Relaxed surfaces of Zr11VO24 (P1)

Miller indices refer to the conventional cell with roughly a = 6.8 Å, b = 7.4 Å, c = 9.6 Å, alpha = 93.2°, beta = 91.7°, gamma = 116.1°. A slab's termination, or an adsorbate's site, needn't be the most stable one. Unless it was free, the lattice is the bulk crystal's, which may come from another functional.

A (001) slab with H added as an adsorbate (1 H, 24 O, 1 V and 11 Zr atoms, net moment 2 μB), relaxed in r2SCAN+U with the first 12 atoms held:
37
Lattice="6.8351 0 0 -3.1714 6.5092 0 0 0 23.7404" pbc="T T F"
O 1.662 5.675 6.218
O -2.1 4.681 6.614
O 3.403 1.542 6.84
O -0.335 1.28 7.198
V 0.339 5.66 7.204
Zr 5.002 2.842 7.392
O 0.243 3.765 7.384
Zr 1.6 2.126 7.656
Zr 3.434 5.771 7.734
O 1.725 0.112 8.319
O 3.021 3.608 8.263
O 1.447 6.01 8.666
O 5.253 2.991 9.443
O 1.297 2.343 9.784
O 3.621 5.497 9.957
Zr 3.321 3.306 10.281
Zr 1.512 0.313 10.48
O 3.454 1.298 10.59
Zr 1.621 6.251 10.629
O -0.323 5.287 10.739
Zr -0.222 3.267 10.944
O -0.471 1.087 11.339
O 1.822 4.211 11.529
O 4.663 3.608 11.938
O 1.69 0.627 12.609
O 1.45 6.439 12.901
O 0.04 3.016 13.085
Zr -0.283 0.852 13.47
Zr 1.546 4.436 13.586
Zr 4.907 3.784 13.886
Zr 3.066 0.85 14.065
O 2.836 2.932 14.075
O 3.481 5.363 14.067
O -0.236 5.171 14.516
O 5.036 1.832 14.578
O 1.157 1.034 15.151
H 0.947 0.382 15.825

A (001) slab with H added as an adsorbate (1 H, 24 O, 1 V and 11 Zr atoms, net moment 2 μB), relaxed in r2SCAN+U with the first 12 atoms held:
37
Lattice="6.8351 0 0 -3.1714 6.5092 0 0 0 23.7404" pbc="T T F"
O 1.174 1.036 6.218
O 5.019 1.848 6.646
O -0.26 5.129 6.705
Zr 2.927 0.851 7.1
O 3.464 5.324 7.208
O 2.856 2.929 7.319
Zr 4.884 3.76 7.374
Zr -0.232 0.854 7.634
Zr 1.511 4.466 7.637
O 0.03 3.045 8.186
O 1.384 6.413 8.342
O 1.696 0.575 8.666
O 4.676 3.611 9.369
O 1.792 4.204 9.745
O -0.474 1.11 9.901
Zr -0.224 3.27 10.274
Zr 1.631 6.285 10.499
O -0.329 5.287 10.578
Zr 1.493 0.306 10.739
O 3.422 1.314 10.66
Zr 3.319 3.321 10.948
O 3.594 5.496 11.272
O 1.28 2.344 11.534
O 5.25 2.973 11.848
O 1.492 6.18 12.532
O 1.65 0.093 13.003
O 3.05 3.63 13.018
Zr 3.267 5.789 13.531
Zr 1.561 2.181 13.596
Zr 5.066 2.801 13.838
O 0.129 3.818 13.895
O -0.337 1.332 14.073
V 0.309 5.86 14.064
O 3.405 1.509 14.407
O 4.581 4.586 14.967
O 1.901 5.617 14.974
H 3.97 4.521 15.713

A (001) slab with H added as an adsorbate (1 H, 24 O, 1 V and 11 Zr atoms, net moment 2 μB), relaxed in r2SCAN+U with the first 12 atoms held:
37
Lattice="6.8351 0 0 -3.1714 6.5092 0 0 0 23.7404" pbc="T T F"
O 1.174 1.036 6.218
O 5.019 1.848 6.646
O -0.26 5.129 6.705
Zr 2.927 0.851 7.1
O 3.464 5.324 7.208
O 2.856 2.929 7.319
Zr 4.884 3.76 7.374
Zr -0.232 0.854 7.634
Zr 1.511 4.466 7.637
O 0.03 3.045 8.186
O 1.384 6.413 8.342
O 1.696 0.575 8.666
O 4.667 3.614 9.375
O 1.809 4.209 9.75
O -0.479 1.094 9.91
Zr -0.224 3.28 10.28
Zr 1.622 6.265 10.55
O -0.345 5.29 10.561
Zr 1.482 0.333 10.696
O 3.437 1.304 10.654
Zr 3.316 3.299 10.953
O 3.607 5.503 11.327
O 1.288 2.359 11.509
O 5.258 2.959 11.859
O 1.436 6.024 12.561
O 1.721 0.142 12.883
O 3.05 3.6 13.033
Zr 3.371 5.764 13.488
Zr 1.599 2.138 13.615
Zr 5.037 2.829 13.852
O 0.242 3.71 13.9
V 0.044 5.659 13.967
O -0.334 1.25 14.108
O 3.383 1.516 14.477
O -1.968 4.749 14.543
O 1.77 5.598 15.026
H 1.81 6.308 15.676

A (001) slab (24 O, 1 V and 11 Zr atoms, net moment 1 μB), relaxed in r2SCAN+U with the first 12 atoms held:
36
Lattice="6.8351 0 0 -3.1714 6.5092 0 0 0 23.7404" pbc="T T F"
O 1.174 1.036 6.218
O 5.019 1.848 6.646
O -0.26 5.129 6.705
Zr 2.927 0.851 7.1
O 3.464 5.324 7.208
O 2.856 2.929 7.319
Zr 4.884 3.76 7.374
Zr -0.232 0.854 7.634
Zr 1.511 4.466 7.637
O 0.03 3.045 8.186
O 1.384 6.413 8.342
O 1.696 0.575 8.666
O 4.668 3.625 9.37
O 1.81 4.215 9.744
O -0.485 1.096 9.895
Zr -0.233 3.282 10.285
Zr 1.631 6.273 10.514
O -0.334 5.292 10.561
Zr 1.483 0.32 10.707
O 3.442 1.298 10.66
Zr 3.314 3.302 10.95
O 3.598 5.518 11.327
O 1.283 2.342 11.492
O 5.242 2.973 11.849
O 1.447 6.042 12.56
O 1.705 0.118 12.919
O 3.011 3.628 12.999
Zr 3.418 5.78 13.527
Zr 1.582 2.14 13.588
O 0.225 3.788 13.827
Zr 4.992 2.843 13.859
V 0.341 5.687 14.015
O -0.334 1.295 14.078
O 3.391 1.534 14.39
O -2.12 4.683 14.635
O 1.663 5.681 15.01

A (001) slab with CO added as an adsorbate (1 C, 25 O, 1 V and 11 Zr atoms, net moment 1 μB), relaxed in r2SCAN+U with the first 12 atoms held:
38
Lattice="6.8351 0 0 -3.1714 6.5092 0 0 0 23.7404" pbc="T T F"
O 1.174 1.036 6.218
O 5.019 1.848 6.646
O -0.26 5.129 6.705
Zr 2.927 0.851 7.1
O 3.464 5.324 7.208
O 2.856 2.929 7.319
Zr 4.884 3.76 7.374
Zr -0.232 0.854 7.634
Zr 1.511 4.466 7.637
O 0.03 3.045 8.186
O 1.384 6.413 8.342
O 1.696 0.575 8.666
O 4.666 3.61 9.365
O 1.811 4.215 9.744
O -0.477 1.089 9.892
Zr -0.23 3.267 10.286
Zr 1.636 6.273 10.493
O -0.328 5.283 10.551
Zr 1.493 0.309 10.724
O 3.44 1.292 10.675
Zr 3.311 3.3 10.949
O 3.605 5.512 11.331
O 1.278 2.322 11.501
O 5.235 2.98 11.834
O 1.469 6.039 12.542
O 1.725 0.085 12.97
O 3.007 3.612 12.995
Zr 1.588 2.144 13.617
Zr 3.403 5.76 13.551
Zr 5.004 2.851 13.843
O 0.17 3.841 13.788
O -0.312 1.299 14.046
V 0.355 5.735 13.977
O 3.467 1.468 14.333
O -2.221 4.629 14.701
O 1.675 5.673 15.003
C 1.693 2.913 16.049
O 1.754 3.219 17.127

A (001) slab with CO added as an adsorbate (1 C, 25 O, 1 V and 11 Zr atoms, net moment 1 μB), relaxed in r2SCAN+U with the first 12 atoms held:
38
Lattice="6.8351 0 0 -3.1714 6.5092 0 0 0 23.7404" pbc="T T F"
O 1.662 5.675 6.218
O -2.1 4.681 6.614
O 3.403 1.542 6.84
O -0.335 1.28 7.198
V 0.339 5.66 7.204
Zr 5.002 2.842 7.392
O 0.243 3.765 7.384
Zr 1.6 2.126 7.656
Zr 3.434 5.771 7.734
O 1.725 0.112 8.319
O 3.021 3.608 8.263
O 1.447 6.01 8.666
O 5.259 2.99 9.4
O 1.294 2.33 9.752
O 3.6 5.519 9.914
Zr 3.323 3.303 10.302
Zr 1.496 0.313 10.516
O 3.453 1.3 10.58
O -0.318 5.289 10.689
Zr 1.634 6.266 10.73
Zr -0.216 3.271 10.963
O -0.475 1.096 11.348
O 1.816 4.214 11.501
O 4.688 3.647 11.871
O 1.688 0.564 12.565
O 1.407 6.41 12.903
O 0.032 3.036 13.072
Zr -0.201 0.871 13.633
Zr 1.523 4.455 13.636
O 2.89 2.912 13.842
Zr 4.885 3.776 13.862
Zr 2.953 0.855 14.096
O 3.45 5.335 14.075
O -0.328 5.172 14.496
O 5.02 1.851 14.599
O 1.206 1.09 15.033
C 1.431 3.813 16.136
O 1.31 3.568 17.227

A (001) slab with CO added as an adsorbate (1 C, 25 O, 1 V and 11 Zr atoms, net moment 1 μB), relaxed in r2SCAN+U with the first 12 atoms held:
38
Lattice="6.8351 0 0 -3.1714 6.5092 0 0 0 23.7404" pbc="T T F"
O 1.662 5.675 6.218
O -2.1 4.681 6.614
O 3.403 1.542 6.84
O -0.335 1.28 7.198
V 0.339 5.66 7.204
Zr 5.002 2.842 7.392
O 0.243 3.765 7.384
Zr 1.6 2.126 7.656
Zr 3.434 5.771 7.734
O 1.725 0.112 8.319
O 3.021 3.608 8.263
O 1.447 6.01 8.666
O 5.26 2.987 9.402
O 1.288 2.338 9.754
O 3.608 5.511 9.918
Zr 3.329 3.289 10.306
Zr 1.495 0.318 10.526
O 3.461 1.284 10.545
O -0.328 5.286 10.705
Zr 1.641 6.263 10.718
Zr -0.238 3.268 10.974
O -0.463 1.087 11.343
O 1.817 4.195 11.506
O 4.663 3.59 11.901
O 1.731 0.626 12.56
O 1.401 6.424 12.87
O 0.027 3.041 13.085
Zr -0.189 0.857 13.619
Zr 1.539 4.461 13.59
Zr 4.897 3.749 13.93
O 2.866 2.942 14.034
O 3.479 5.333 13.98
Zr 2.965 0.846 14.126
O 5.034 1.802 14.599
O -0.192 5.158 14.552
O 1.205 0.979 15.039
C -2.081 4.373 16.431
O -2.071 4.79 17.474

A (001) slab with H2O added as an adsorbate (2 H, 25 O, 1 V and 11 Zr atoms, net moment 1 μB), relaxed in r2SCAN+U with the first 12 atoms held:
39
Lattice="6.8351 0 0 -3.1714 6.5092 0 0 0 23.7404" pbc="T T F"
O 1.662 5.675 6.218
O -2.1 4.681 6.614
O 3.403 1.542 6.84
O -0.335 1.28 7.198
V 0.339 5.66 7.204
Zr 5.002 2.842 7.392
O 0.243 3.765 7.384
Zr 1.6 2.126 7.656
Zr 3.434 5.771 7.734
O 1.725 0.112 8.319
O 3.021 3.608 8.263
O 1.447 6.01 8.666
O 5.266 2.995 9.398
O 1.282 2.316 9.749
O 3.598 5.536 9.91
Zr 3.324 3.305 10.314
Zr 1.491 0.322 10.518
O 3.45 1.301 10.6
O -0.327 5.305 10.673
Zr 1.621 6.237 10.714
Zr -0.2 3.299 10.967
O -0.506 1.096 11.363
O 1.806 4.221 11.463
O 4.707 3.682 11.853
O 1.652 0.59 12.571
O 1.399 6.407 12.919
O 0.02 3.039 13.075
Zr -0.31 0.859 13.525
O 2.899 2.875 13.727
Zr 4.871 3.812 13.844
Zr 1.508 4.415 13.787
Zr 3.006 0.852 14.027
O 3.469 5.368 14.017
O -0.439 5.251 14.434
O 5.01 1.841 14.574
O 1.175 1.162 15.102
H 1.172 2.069 15.505
O 1.441 3.774 15.742
H 0.797 4.221 16.298

A (001) slab with H2O added as an adsorbate (2 H, 25 O, 1 V and 11 Zr atoms, net moment 1 μB), relaxed in r2SCAN+U with the first 12 atoms held:
39
Lattice="6.8351 0 0 -3.1714 6.5092 0 0 0 23.7404" pbc="T T F"
O 1.662 5.675 6.218
O -2.1 4.681 6.614
O 3.403 1.542 6.84
O -0.335 1.28 7.198
V 0.339 5.66 7.204
Zr 5.002 2.842 7.392
O 0.243 3.765 7.384
Zr 1.6 2.126 7.656
Zr 3.434 5.771 7.734
O 1.725 0.112 8.319
O 3.021 3.608 8.263
O 1.447 6.01 8.666
O 5.259 2.985 9.399
O 1.291 2.325 9.753
O 3.597 5.525 9.913
Zr 3.322 3.303 10.308
Zr 1.494 0.313 10.516
O 3.451 1.301 10.597
O -0.315 5.294 10.673
Zr 1.631 6.257 10.726
Zr -0.21 3.281 10.962
O -0.484 1.095 11.359
O 1.812 4.219 11.497
O 4.7 3.675 11.853
O 1.669 0.537 12.567
O 1.41 6.406 12.913
O 0.027 3.037 13.068
Zr -0.234 0.862 13.6
O 2.904 2.887 13.75
Zr 1.52 4.438 13.679
Zr 4.874 3.786 13.845
Zr 2.964 0.845 14.067
O 3.451 5.338 14.079
O -0.364 5.195 14.483
O 5.024 1.856 14.596
O 1.205 1.148 15.039
H 1.278 2.565 15.619
O 1.369 3.578 15.788
H 0.554 3.875 16.207

A (001) slab with H2O added as an adsorbate (2 H, 25 O, 1 V and 11 Zr atoms, net moment 1 μB), relaxed in r2SCAN+U with the first 12 atoms held:
39
Lattice="6.8351 0 0 -3.1714 6.5092 0 0 0 23.7404" pbc="T T F"
O 1.662 5.675 6.218
O -2.1 4.681 6.614
O 3.403 1.542 6.84
O -0.335 1.28 7.198
V 0.339 5.66 7.204
Zr 5.002 2.842 7.392
O 0.243 3.765 7.384
Zr 1.6 2.126 7.656
Zr 3.434 5.771 7.734
O 1.725 0.112 8.319
O 3.021 3.608 8.263
O 1.447 6.01 8.666
O 5.274 3.021 9.404
O 1.273 2.339 9.752
O 3.597 5.535 9.936
Zr 3.315 3.3 10.298
Zr 1.507 0.338 10.528
O 3.462 1.291 10.485
O -0.342 5.29 10.717
Zr 1.637 6.268 10.726
Zr -0.245 3.281 10.996
O -0.436 1.122 11.398
O 1.798 4.182 11.497
O 4.644 3.52 11.898
O 1.786 0.69 12.574
O 1.336 6.423 12.795
O -0.024 3.185 13.227
Zr -0.102 0.875 13.622
Zr 1.593 4.511 13.633
O 3.518 5.346 13.803
Zr 4.766 3.643 13.942
O 2.847 2.929 14.11
Zr 3.083 0.818 14.165
O 5.034 1.729 14.57
O 0.415 5.459 14.958
O 1.251 0.827 15.066
H -0.724 4.883 15.802
O -1.692 4.592 15.941
H -2.13 5.465 15.953
